Relaxed structures from a DFT study of the reaction HfCl4 → HfCl3* + Cl* (dissociative adsorption) on bare Pt(111)

They can include metastable forms and reference structures, such as a clean host or a free molecule. Learned potentials proposed many of the starting structures, and made any amorphous part.

A slab (Cl4HfPt64), relaxed in r2SCAN+rVV10 with the first 32 atoms held:
69
Lattice="11.1024 0 0 -5.5512 9.615 0 0 0 25" pbc="T T F"
Pt 0 1.603 6
Pt 2.776 1.603 6
Pt 5.551 1.603 6
Pt 8.327 1.603 6
Pt -1.388 4.006 6
Pt 1.388 4.006 6
Pt 4.163 4.006 6
Pt 6.939 4.006 6
Pt -2.776 6.41 6
Pt 0 6.41 6
Pt 2.776 6.41 6
Pt 5.551 6.41 6
Pt -4.163 8.814 6
Pt -1.388 8.814 6
Pt 1.388 8.814 6
Pt 4.163 8.814 6
Pt 1.388 0.801 8.266
Pt 4.163 0.801 8.266
Pt 6.939 0.801 8.266
Pt 9.715 0.801 8.266
Pt 0 3.205 8.266
Pt 2.776 3.205 8.266
Pt 5.551 3.205 8.266
Pt 8.327 3.205 8.266
Pt -1.388 5.609 8.266
Pt 1.388 5.609 8.266
Pt 4.163 5.609 8.266
Pt 6.939 5.609 8.266
Pt -2.776 8.012 8.266
Pt 0 8.012 8.266
Pt 2.776 8.012 8.266
Pt 5.551 8.012 8.266
Pt 0.005 0.011 10.502
Pt 2.787 0.013 10.499
Pt 5.557 0.025 10.504
Pt 8.326 0.027 10.523
Pt 1.394 2.415 10.498
Pt 4.18 2.422 10.535
Pt 9.697 2.407 10.54
Pt 0.009 4.82 10.484
Pt 2.802 4.809 10.526
Pt 8.318 4.818 10.508
Pt -4.158 7.222 10.497
Pt -1.375 7.228 10.496
Pt 1.397 7.226 10.492
Pt 4.166 7.222 10.492
Pt 6.949 2.427 10.586
Pt 5.553 4.8 10.569
Pt 0.034 1.625 12.784
Pt 2.763 1.605 12.78
Pt 1.377 4.036 12.775
Pt -1.337 4.059 12.768
Pt 0.016 6.438 12.791
Pt -2.739 6.48 12.771
Pt 2.776 6.457 12.781
Pt 5.563 6.49 12.775
Pt -4.146 8.848 12.792
Pt -1.378 8.829 12.799
Pt 1.378 8.807 12.776
Pt 4.186 8.824 12.775
Pt 5.525 1.565 12.858
Pt 8.372 1.611 12.893
Pt 4.142 4.046 12.891
Pt 6.99 4.108 12.891
Hf 6.047 2.466 15.159
Cl 8.308 1.377 15.303
Cl 3.974 3.876 15.303
Cl 7.264 4.57 15.401
Cl 5.265 1.115 16.886

A slab (Cl4HfPt64), relaxed in r2SCAN+rVV10 with the first 32 atoms held:
69
Lattice="11.1024 0 0 -5.5512 9.615 0 0 0 25" pbc="T T F"
Pt 0 1.603 6
Pt 2.776 1.603 6
Pt 5.551 1.603 6
Pt 8.327 1.603 6
Pt -1.388 4.006 6
Pt 1.388 4.006 6
Pt 4.163 4.006 6
Pt 6.939 4.006 6
Pt -2.776 6.41 6
Pt 0 6.41 6
Pt 2.776 6.41 6
Pt 5.551 6.41 6
Pt -4.163 8.814 6
Pt -1.388 8.814 6
Pt 1.388 8.814 6
Pt 4.163 8.814 6
Pt 1.388 0.801 8.266
Pt 4.163 0.801 8.266
Pt 6.939 0.801 8.266
Pt 9.715 0.801 8.266
Pt 0 3.205 8.266
Pt 2.776 3.205 8.266
Pt 5.551 3.205 8.266
Pt 8.327 3.205 8.266
Pt -1.388 5.609 8.266
Pt 1.388 5.609 8.266
Pt 4.163 5.609 8.266
Pt 6.939 5.609 8.266
Pt -2.776 8.012 8.266
Pt 0 8.012 8.266
Pt 2.776 8.012 8.266
Pt 5.551 8.012 8.266
Pt 2.777 0.004 10.502
Pt 5.553 0.002 10.5
Pt 8.329 0.001 10.523
Pt 1.388 2.405 10.5
Pt 4.166 2.404 10.508
Pt 6.94 2.407 10.523
Pt 9.712 2.404 10.516
Pt 0 4.809 10.5
Pt 2.783 4.813 10.495
Pt 5.567 4.799 10.533
Pt 8.317 4.801 10.535
Pt -4.161 7.214 10.507
Pt -1.385 7.212 10.502
Pt 1.389 7.215 10.508
Pt 4.163 7.231 10.533
Pt 5.539 9.612 10.535
Pt 0.033 1.635 12.791
Pt 2.779 1.606 12.795
Pt 5.53 1.587 12.79
Pt 8.338 1.612 12.818
Pt -1.346 4.023 12.791
Pt 1.397 4.014 12.793
Pt 4.139 4.007 12.786
Pt -2.757 6.432 12.783
Pt 0.002 6.416 12.795
Pt 2.762 6.394 12.786
Pt 5.556 6.416 12.779
Pt -4.137 8.824 12.783
Pt -1.386 8.818 12.795
Pt 1.362 8.808 12.79
Pt 6.935 4.016 12.872
Pt 4.168 8.81 12.873
Cl 7.026 3.793 15.268
Cl 4.021 9.001 15.268
Hf 8.28 1.579 15.351
Cl 6.523 0.563 16.486
Cl -1.101 2.573 16.555

A slab (Cl4HfPt64), relaxed in r2SCAN+rVV10 with the first 32 atoms held:
69
Lattice="11.1024 0 0 -5.5512 9.615 0 0 0 25" pbc="T T F"
Pt 0 1.603 6
Pt 2.776 1.603 6
Pt 5.551 1.603 6
Pt 8.327 1.603 6
Pt -1.388 4.006 6
Pt 1.388 4.006 6
Pt 4.163 4.006 6
Pt 6.939 4.006 6
Pt -2.776 6.41 6
Pt 0 6.41 6
Pt 2.776 6.41 6
Pt 5.551 6.41 6
Pt -4.163 8.814 6
Pt -1.388 8.814 6
Pt 1.388 8.814 6
Pt 4.163 8.814 6
Pt 1.388 0.801 8.266
Pt 4.163 0.801 8.266
Pt 6.939 0.801 8.266
Pt 9.715 0.801 8.266
Pt 0 3.205 8.266
Pt 2.776 3.205 8.266
Pt 5.551 3.205 8.266
Pt 8.327 3.205 8.266
Pt -1.388 5.609 8.266
Pt 1.388 5.609 8.266
Pt 4.163 5.609 8.266
Pt 6.939 5.609 8.266
Pt -2.776 8.012 8.266
Pt 0 8.012 8.266
Pt 2.776 8.012 8.266
Pt 5.551 8.012 8.266
Pt -0.001 0.011 10.537
Pt 5.553 0.012 10.538
Pt -1.386 2.399 10.523
Pt 1.373 2.393 10.531
Pt 4.179 2.393 10.531
Pt 6.938 2.399 10.523
Pt -0.002 4.802 10.508
Pt 2.776 4.797 10.494
Pt 5.554 4.802 10.508
Pt 8.328 4.802 10.499
Pt -1.386 7.206 10.502
Pt 1.387 7.208 10.5
Pt 4.165 7.208 10.5
Pt 6.938 7.206 10.502
Pt -2.775 9.609 10.508
Pt 2.776 9.613 10.515
Pt 2.777 1.59 12.779
Pt 8.328 1.575 12.817
Pt -1.393 4.025 12.791
Pt 1.398 4.02 12.785
Pt 4.155 4.02 12.785
Pt 6.946 4.024 12.791
Pt -2.774 6.4 12.795
Pt -0.002 6.398 12.794
Pt 2.777 6.392 12.792
Pt 5.555 6.398 12.794
Pt -4.155 8.78 12.783
Pt -1.394 8.779 12.784
Pt 1.397 8.762 12.791
Pt 4.157 8.762 12.79
Pt 0.009 1.594 12.873
Pt 5.545 1.592 12.873
Cl -0.232 1.665 15.266
Cl 5.78 1.669 15.269
Hf 8.323 1.737 15.345
Cl 8.329 3.812 16.398
Cl 2.773 9.421 16.637

A slab (Cl4HfPt64), relaxed in r2SCAN+rVV10 with the first 32 atoms held:
69
Lattice="11.1024 0 0 -5.5512 9.615 0 0 0 25" pbc="T T F"
Pt 0 1.602 6
Pt 2.776 1.602 6
Pt 5.551 1.602 6
Pt 8.327 1.602 6
Pt -1.388 4.006 6
Pt 1.388 4.006 6
Pt 4.163 4.006 6
Pt 6.939 4.006 6
Pt -2.776 6.41 6
Pt 0 6.41 6
Pt 2.776 6.41 6
Pt 5.551 6.41 6
Pt -4.163 8.814 6
Pt -1.388 8.814 6
Pt 1.388 8.814 6
Pt 4.163 8.814 6
Pt 1.388 0.801 8.266
Pt 4.163 0.801 8.266
Pt 6.939 0.801 8.266
Pt 9.715 0.801 8.266
Pt 0 3.205 8.266
Pt 2.776 3.205 8.266
Pt 5.551 3.205 8.266
Pt 8.327 3.205 8.266
Pt -1.388 5.609 8.266
Pt 1.388 5.609 8.266
Pt 4.163 5.609 8.266
Pt 6.939 5.609 8.266
Pt -2.776 8.012 8.266
Pt 0 8.012 8.266
Pt 2.776 8.012 8.266
Pt 5.551 8.012 8.266
Pt 1.375 2.398 10.501
Pt 4.154 2.398 10.492
Pt 6.923 2.426 10.527
Pt 9.699 2.401 10.497
Pt -0.017 4.808 10.498
Pt 2.764 4.803 10.496
Pt 8.301 4.81 10.535
Pt -1.415 7.201 10.504
Pt 1.366 7.213 10.495
Pt 4.158 7.196 10.508
Pt -2.8 9.597 10.523
Pt -0.017 9.614 10.492
Pt 2.759 9.613 10.485
Pt 5.555 9.596 10.538
Pt 5.556 4.813 10.569
Pt 6.912 7.206 10.59
Pt -0.038 1.615 12.782
Pt 2.754 1.61 12.774
Pt 5.509 1.575 12.783
Pt 8.305 1.573 12.776
Pt -1.385 3.988 12.78
Pt 1.348 3.998 12.789
Pt 4.089 3.971 12.775
Pt -0.02 6.405 12.798
Pt 2.694 6.401 12.767
Pt -1.379 8.804 12.776
Pt 1.354 8.81 12.792
Pt 4.091 8.825 12.766
Pt 6.915 3.964 12.894
Pt -2.729 6.401 12.859
Pt 5.44 6.398 12.896
Pt -4.193 8.84 12.896
Hf 7.335 6.415 15.161
Cl 7.143 3.914 15.307
Cl -3.966 8.914 15.31
Cl 4.899 6.408 15.384
Cl -2.21 6.413 16.891

A slab (Cl4HfPt64), relaxed in r2SCAN+rVV10 with the first 32 atoms held:
69
Lattice="11.1024 0 0 -5.5512 9.615 0 0 0 25" pbc="T T F"
Pt 0 1.603 6
Pt 2.776 1.603 6
Pt 5.551 1.603 6
Pt 8.327 1.603 6
Pt -1.388 4.006 6
Pt 1.388 4.006 6
Pt 4.163 4.006 6
Pt 6.939 4.006 6
Pt -2.776 6.41 6
Pt 0 6.41 6
Pt 2.776 6.41 6
Pt 5.551 6.41 6
Pt -4.163 8.814 6
Pt -1.388 8.814 6
Pt 1.388 8.814 6
Pt 4.163 8.814 6
Pt 1.388 0.801 8.266
Pt 4.163 0.801 8.266
Pt 6.939 0.801 8.266
Pt 9.715 0.801 8.266
Pt 0 3.205 8.266
Pt 2.776 3.205 8.266
Pt 5.551 3.205 8.266
Pt 8.327 3.205 8.266
Pt -1.388 5.609 8.266
Pt 1.388 5.609 8.266
Pt 4.163 5.609 8.266
Pt 6.939 5.609 8.266
Pt -2.776 8.012 8.266
Pt 0 8.012 8.266
Pt 2.776 8.012 8.266
Pt 5.551 8.012 8.266
Pt 2.779 0.004 10.494
Pt -1.388 2.41 10.518
Pt 1.39 2.409 10.503
Pt 4.165 2.408 10.497
Pt 6.954 2.4 10.511
Pt -2.773 4.819 10.538
Pt 2.779 4.824 10.501
Pt 5.577 4.792 10.528
Pt -1.397 7.204 10.531
Pt 1.393 7.21 10.501
Pt 4.156 7.225 10.518
Pt 6.936 7.211 10.516
Pt 0.015 9.603 10.497
Pt 5.537 9.609 10.518
Pt 8.345 0.021 10.561
Pt -0.019 4.795 10.552
Pt 8.342 1.465 12.802
Pt 0.038 1.6 12.776
Pt 2.783 1.602 12.797
Pt 5.527 1.582 12.756
Pt 1.441 4.011 12.805
Pt 4.125 4.008 12.797
Pt -1.271 4.07 12.804
Pt 6.833 4.057 12.78
Pt 2.77 6.407 12.824
Pt 5.506 6.414 12.808
Pt 0.04 6.454 12.807
Pt -1.384 8.844 12.789
Pt 1.387 8.774 12.813
Pt -4.152 8.857 12.802
Pt -2.77 6.472 12.854
Pt 4.193 8.772 12.948
Cl 8.342 3.188 14.54
Hf 5.729 7.924 15.087
Cl -3.262 6.747 15.437
Cl 0.379 0.359 16.185
Cl 4.139 6.693 16.265

A slab (Cl4HfPt64), relaxed in r2SCAN+rVV10 with the first 32 atoms held:
69
Lattice="11.1024 0 0 -5.5512 9.615 0 0 0 25" pbc="T T F"
Pt 0 1.603 6
Pt 2.776 1.603 6
Pt 5.551 1.603 6
Pt 8.327 1.603 6
Pt -1.388 4.006 6
Pt 1.388 4.006 6
Pt 4.163 4.006 6
Pt 6.939 4.006 6
Pt -2.776 6.41 6
Pt 0 6.41 6
Pt 2.776 6.41 6
Pt 5.551 6.41 6
Pt -4.163 8.814 6
Pt -1.388 8.814 6
Pt 1.388 8.814 6
Pt 4.163 8.814 6
Pt 1.388 0.801 8.266
Pt 4.163 0.801 8.266
Pt 6.939 0.801 8.266
Pt 9.715 0.801 8.266
Pt 0 3.205 8.266
Pt 2.776 3.205 8.266
Pt 5.551 3.205 8.266
Pt 8.327 3.205 8.266
Pt -1.388 5.609 8.266
Pt 1.388 5.609 8.266
Pt 4.163 5.609 8.266
Pt 6.939 5.609 8.266
Pt -2.776 8.012 8.266
Pt 0 8.012 8.266
Pt 2.776 8.012 8.266
Pt 5.551 8.012 8.266
Pt 8.335 0.025 10.544
Pt -1.386 2.406 10.521
Pt 1.388 2.408 10.507
Pt 4.159 2.412 10.5
Pt 6.944 2.407 10.513
Pt -2.774 4.811 10.522
Pt 2.778 4.82 10.504
Pt 5.577 4.802 10.542
Pt -1.385 7.21 10.508
Pt 1.398 7.208 10.503
Pt 4.16 7.212 10.518
Pt 6.93 7.213 10.517
Pt -2.779 9.614 10.502
Pt 0.005 9.607 10.5
Pt 5.546 9.607 10.517
Pt -0.021 4.797 10.551
Pt 8.331 1.476 12.794
Pt 0.038 1.592 12.784
Pt 2.777 1.591 12.796
Pt 5.517 1.585 12.757
Pt 1.438 4.011 12.805
Pt 4.124 4.016 12.801
Pt -1.277 4.072 12.801
Pt 6.831 4.073 12.793
Pt 2.769 6.408 12.829
Pt -2.768 6.453 12.789
Pt 0.027 6.455 12.806
Pt -4.152 8.825 12.836
Pt -1.4 8.826 12.796
Pt 1.375 8.778 12.802
Pt 5.523 6.435 12.861
Pt 4.173 8.779 12.873
Cl 8.333 3.209 14.539
Hf 5.592 8.012 15.135
Cl -3.565 6.936 15.917
Cl 0.066 0.59 15.98
Cl 3.784 6.934 16.146

A slab (Cl4HfPt64), relaxed in r2SCAN+rVV10 with the first 32 atoms held:
69
Lattice="11.1024 0 0 -5.5512 9.615 0 0 0 25" pbc="T T F"
Pt 0 1.603 6
Pt 2.776 1.603 6
Pt 5.551 1.603 6
Pt 8.327 1.603 6
Pt -1.388 4.006 6
Pt 1.388 4.006 6
Pt 4.163 4.006 6
Pt 6.939 4.006 6
Pt -2.776 6.41 6
Pt 0 6.41 6
Pt 2.776 6.41 6
Pt 5.551 6.41 6
Pt -4.163 8.814 6
Pt -1.388 8.814 6
Pt 1.388 8.814 6
Pt 4.163 8.814 6
Pt 1.388 0.801 8.266
Pt 4.163 0.801 8.266
Pt 6.939 0.801 8.266
Pt 9.715 0.801 8.266
Pt 0 3.205 8.266
Pt 2.776 3.205 8.266
Pt 5.551 3.205 8.266
Pt 8.327 3.205 8.266
Pt -1.388 5.609 8.266
Pt 1.388 5.609 8.266
Pt 4.163 5.609 8.266
Pt 6.939 5.609 8.266
Pt -2.776 8.012 8.266
Pt 0 8.012 8.266
Pt 2.776 8.012 8.266
Pt 5.551 8.012 8.266
Pt 5.547 0.012 10.509
Pt 1.402 2.402 10.507
Pt 4.172 2.398 10.526
Pt 6.926 2.399 10.508
Pt 9.707 2.401 10.504
Pt 0.007 4.803 10.508
Pt 2.783 4.794 10.508
Pt 5.549 4.827 10.547
Pt 8.322 4.796 10.504
Pt -4.163 7.209 10.516
Pt -1.382 7.22 10.505
Pt 1.385 7.217 10.505
Pt 4.166 7.209 10.515
Pt -5.549 9.612 10.515
Pt -2.795 9.604 10.546
Pt 2.796 9.602 10.545
Pt 0.008 1.64 12.762
Pt 8.299 1.635 12.805
Pt -1.378 4.003 12.801
Pt 1.381 4.007 12.812
Pt 6.969 3.966 12.815
Pt 5.551 6.283 12.793
Pt -2.737 6.384 12.765
Pt 0.006 6.398 12.802
Pt 2.745 6.379 12.763
Pt -1.341 8.803 12.817
Pt 1.344 8.816 12.805
Pt -4.056 8.872 12.791
Pt 4.059 8.871 12.791
Pt 2.795 1.625 12.854
Pt 5.56 1.595 12.878
Pt 4.151 3.973 12.859
Cl 5.553 8.008 14.544
Hf 4.157 2.384 15.149
Cl 4.14 0.218 16.046
Cl 2.264 3.465 16.017
Cl 6.009 3.486 16.067

A slab (Cl4HfPt64), relaxed in r2SCAN+rVV10 with the first 32 atoms held:
69
Lattice="11.1024 0 0 -5.5512 9.615 0 0 0 25" pbc="T T F"
Pt 0 1.602 6
Pt 2.776 1.602 6
Pt 5.551 1.602 6
Pt 8.327 1.602 6
Pt -1.388 4.006 6
Pt 1.388 4.006 6
Pt 4.163 4.006 6
Pt 6.939 4.006 6
Pt -2.776 6.41 6
Pt 0 6.41 6
Pt 2.776 6.41 6
Pt 5.551 6.41 6
Pt -4.163 8.814 6
Pt -1.388 8.814 6
Pt 1.388 8.814 6
Pt 4.163 8.814 6
Pt 1.388 0.801 8.266
Pt 4.163 0.801 8.266
Pt 6.939 0.801 8.266
Pt 9.715 0.801 8.266
Pt 0 3.205 8.266
Pt 2.776 3.205 8.266
Pt 5.551 3.205 8.266
Pt 8.327 3.205 8.266
Pt -1.388 5.609 8.266
Pt 1.388 5.609 8.266
Pt 4.163 5.609 8.266
Pt 6.939 5.609 8.266
Pt -2.776 8.012 8.266
Pt 0 8.012 8.266
Pt 2.776 8.012 8.266
Pt 5.551 8.012 8.266
Pt -1.388 2.401 10.514
Pt 1.395 2.405 10.493
Pt 4.17 2.402 10.497
Pt 6.94 2.433 10.527
Pt -2.762 4.803 10.539
Pt -0.007 4.805 10.528
Pt 2.775 4.827 10.497
Pt 5.557 4.822 10.51
Pt -4.156 7.208 10.518
Pt 1.39 7.217 10.502
Pt -2.768 9.614 10.502
Pt 0.017 9.61 10.501
Pt 2.784 9.601 10.517
Pt 5.54 9.607 10.517
Pt -1.406 7.2 10.551
Pt 4.192 7.217 10.561
Pt 0.045 1.594 12.8
Pt 2.782 1.61 12.795
Pt 5.538 1.566 12.797
Pt 8.311 1.561 12.808
Pt 6.932 3.887 12.783
Pt 1.417 3.996 12.786
Pt 4.138 3.997 12.755
Pt 0.06 6.423 12.806
Pt 2.745 6.431 12.812
Pt -2.661 6.48 12.804
Pt 5.444 6.494 12.801
Pt 1.387 8.81 12.826
Pt -4.142 8.851 12.777
Pt -1.354 8.857 12.806
Pt -1.333 3.983 12.852
Pt 4.147 8.862 12.945
Cl 6.934 5.631 14.541
Hf 9.734 0.998 15.088
Cl -1.314 3.412 15.441
Cl 0.496 0.123 16.187
Cl 7.865 0.248 16.259
